Relaxed point defects in Ti5Al2C3 (R-3m)

Each is one defect in a periodic cell, named by the atoms that it adds and removes. Nearby atoms may have rearranged, and its site needn't be the most stable one. Unless it was free, the lattice is the bulk crystal's, which may come from another functional.

One interstitial Cl atom (Al18C27ClTi45), relaxed in r2SCAN with the lattice free:
91
Lattice="4.6173 -0.8861 -16.2137 0 -8.8818 -16.2126 0 -1.7722 -32.4274" pbc="T T T"
Ti 3.065 -10.642 -57.857
Al 3.086 -10.655 -53.308
Ti 3.08 -8.879 -51.02
C 1.541 -9.766 -49.949
C 3.081 -7.1 -49.949
Ti 3.081 -10.654 -48.661
C 3.084 -8.879 -47.377
Ti 1.552 -9.746 -46.302
Ti 3.071 -7.116 -46.303
Al 0.003 -10.087 -43.959
Al 1.652 -8.055 -43.972
Al 2.582 -5.613 -43.958
Ti 0.003 -7.105 -41.711
Ti 1.557 -9.756 -41.643
Ti 3.075 -7.128 -41.644
Ti 1.52 -4.434 -41.644
C 0.003 -8.877 -40.517
C 3.084 -8.884 -40.494
C 1.538 -6.219 -40.517
C 3.08 -3.551 -40.525
Ti 1.531 -7.989 -39.375
Ti 3.079 -5.33 -39.38
Al 1.537 -9.769 -37.095
Al 0.003 -7.107 -37.093
Al 3.077 -7.103 -37.096
Al 1.541 -4.442 -37.094
Ti 1.542 -7.993 -34.806
Ti 0.003 -5.326 -34.802
Ti 3.079 -5.328 -34.806
Ti 1.541 -2.664 -34.804
C 0.003 -8.881 -33.734
C 3.081 -8.88 -33.736
C 1.542 -6.214 -33.735
C 0.003 -3.549 -33.729
C 3.081 -3.55 -33.736
Ti 1.542 -9.768 -32.447
Ti 0.003 -7.103 -32.447
Ti 3.086 -7.1 -32.443
Ti 1.548 -4.441 -32.439
C 1.539 -7.993 -31.164
C 3.087 -5.33 -31.152
C 0.003 -5.33 -31.139
C 1.546 -2.658 -31.141
Ti 0.003 -8.878 -30.073
Ti 3.071 -8.86 -30.088
Ti 1.552 -6.23 -30.089
Ti 0.003 -3.546 -30.094
Ti 3.103 -3.548 -30.089
Al 2.971 -7.169 -27.758
Al 0.003 -7.145 -27.753
Cl 0.003 -3.556 -27.779
Al 3.117 -1.759 -27.752
Al 2.041 -4.727 -27.745
Ti 0.003 -3.553 -25.452
Ti 0.003 -8.885 -25.441
Ti 1.548 -6.242 -25.43
Ti 3.102 -3.548 -25.43
C 1.538 -7.998 -24.281
C 0.003 -5.331 -24.313
C 3.085 -5.333 -24.303
C 1.543 -2.665 -24.311
Ti 3.091 -7.103 -23.161
Ti 1.544 -4.444 -23.166
Ti 0.003 -1.774 -23.167
Ti 0.003 -7.105 -23.147
Ti 3.079 -1.778 -23.148
Al 0.003 -8.885 -20.875
Al 1.546 -6.217 -20.882
Al 0.003 -3.55 -20.889
Al 3.081 -3.556 -20.881
Ti 0.003 -7.107 -18.592
Ti 1.543 -4.442 -18.592
Ti 0.003 -1.778 -18.592
Ti 3.082 -1.777 -18.59
C 0.003 -5.329 -17.524
C 1.542 -2.664 -17.522
Ti 0.003 -8.874 -16.224
Ti 1.537 -6.213 -16.229
Ti 0.003 -3.558 -16.23
Ti 3.075 -3.555 -16.225
C 0.003 -1.771 -14.951
C 0.003 -7.098 -14.937
C 1.535 -4.444 -14.939
C 3.077 -1.772 -14.927
Ti 1.52 -2.662 -13.875
Ti 0.003 -5.324 -13.821
Al 0.003 -3.428 -11.545
Al 1.505 -0.873 -11.538
C 0.003 -1.775 -8.067
Ti 0.003 -3.568 -6.947
Ti 1.544 -0.892 -6.934
